Relaxed surfaces of NaYHgS3 (Cmcm)

Miller indices refer to the conventional cell with roughly a = 4.0 Å, b = 13.3 Å, c = 10.4 Å. A slab's termination, or an adsorbate's site, needn't be the most stable one. Unless it was free, the lattice is the bulk crystal's, which may come from another functional.

A (010) slab (4 Hg, 4 Na, 12 S and 4 Y atoms), relaxed in r2SCAN+rVV10 with the first 8 atoms held:
24
Lattice="3.9631 0 0 0 10.5618 0 0 0 27.8383" pbc="T T F"
S 1.982 2.64 11.769
S 0 5.793 12.53
S 0 10.05 12.53
Na 0 2.64 13.79
Na 1.982 7.921 14.048
S 1.982 0.512 15.308
S 1.982 4.769 15.308
S 0 7.921 16.069
Na 0 7.921 7.971
S 0 0.313 8.861
S 0 4.968 8.861
Hg 0 2.64 9.04
S 1.982 7.921 9.689
Y 1.982 0.16 10.82
Y 1.982 5.121 10.82
Hg 0 7.921 11.381
Hg 1.982 2.64 16.457
Y 0 5.44 17.018
Y 0 10.402 17.018
S 0 2.64 18.149
Hg 1.982 7.921 18.799
S 1.982 5.594 18.978
S 1.982 10.249 18.978
Na 1.982 2.64 19.867

A (010) slab (4 Hg, 4 Na, 12 S and 4 Y atoms), relaxed in r2SCAN+rVV10 with the first 8 atoms held:
24
Lattice="3.9631 0 0 0 10.5618 0 0 0 28.3539" pbc="T T F"
S 0 2.64 12.027
S 1.982 5.793 12.788
S 1.982 10.05 12.788
Na 1.982 2.64 14.048
Na 0 7.921 14.306
S 0 0.512 15.566
S 0 4.769 15.566
S 1.982 7.921 16.327
Na 0 2.64 8.096
S 1.982 0.584 9.057
S 1.982 4.697 9.057
S 0 7.921 9.876
Hg 1.982 2.64 10.452
Y 0 5.358 10.932
Y 0 10.485 10.932
Hg 1.982 7.921 11.512
Hg 0 2.64 16.842
Y 1.982 0.077 17.422
Y 1.982 5.204 17.422
Hg 0 7.921 17.902
S 1.982 2.64 18.478
S 0 5.864 19.297
S 0 9.978 19.297
Na 1.982 7.921 20.258

A (011) slab (6 Hg, 6 Na, 18 S and 6 Y atoms), relaxed in r2SCAN+rVV10 with the first 12 atoms held:
36
Lattice="3.9631 0 0 0 16.5919 0 0 0 28.3242" pbc="T T F"
Hg 0 3.742 12.529
S 1.982 8.799 12.615
S 0 12.359 12.794
S 0 16.443 13.405
Na 1.982 13.917 14.08
Y 1.982 1.573 14.162
Na 1.982 5.82 14.244
Y 0 9.869 14.162
S 0 3.294 14.919
S 0 7.379 15.531
S 1.982 10.938 15.709
Hg 0 15.996 15.796
Hg 0 6.074 7.727
S 0 3.684 8.3
S 1.982 7.362 8.439
S 1.982 11.802 9.218
Y 1.982 4.665 9.871
Na 0 8.435 10.281
Y 0 13.453 10.273
S 1.982 15.199 10.297
Na 0 0.538 10.397
S 1.982 2.377 11.449
S 0 5.885 11.393
Hg 1.982 10.921 11.429
S 1.982 0.769 16.875
Hg 1.982 8.816 16.895
S 0 13.853 16.931
Na 0 2.608 17.928
S 1.982 4.538 18.027
Na 0 11.302 18.043
Y 0 6.285 18.051
Y 1.982 15.072 18.454
S 1.982 7.935 19.106
S 1.982 12.375 19.885
S 0 16.054 20.025
Hg 0 13.663 20.597

A (010) slab (6 Hg, 6 Na, 18 S and 6 Y atoms), relaxed in r2SCAN+rVV10 with the first 14 atoms held:
36
Lattice="3.9631 0 0 0 10.5618 0 0 0 34.2363" pbc="T T F"
Na 0 2.64 13.79
Na 1.982 7.921 14.048
S 1.982 0.512 15.308
S 1.982 4.769 15.308
S 0 7.921 16.069
Hg 1.982 2.64 16.485
Y 0 0 17.118
Y 0 5.281 17.118
Hg 1.982 7.921 17.751
S 0 2.64 18.167
S 1.982 5.793 18.928
S 1.982 10.05 18.928
Na 1.982 2.64 20.188
Na 0 7.921 20.446
Na 0 7.921 8.011
S 0 0.29 8.732
S 0 4.991 8.732
Hg 0 2.64 9.017
S 1.982 7.921 9.763
Y 1.982 0.098 10.659
Y 1.982 5.183 10.659
S 1.982 2.64 11.384
Hg 0 7.921 11.555
S 0 5.7 12.488
S 0 10.143 12.488
S 0 0.419 21.748
S 0 4.862 21.748
Hg 0 2.64 22.681
S 1.982 7.921 22.853
Y 1.982 5.379 23.577
Y 1.982 10.464 23.577
S 1.982 2.64 24.473
Hg 0 7.921 25.22
S 0 5.571 25.505
S 0 10.272 25.505
Na 0 2.64 26.225
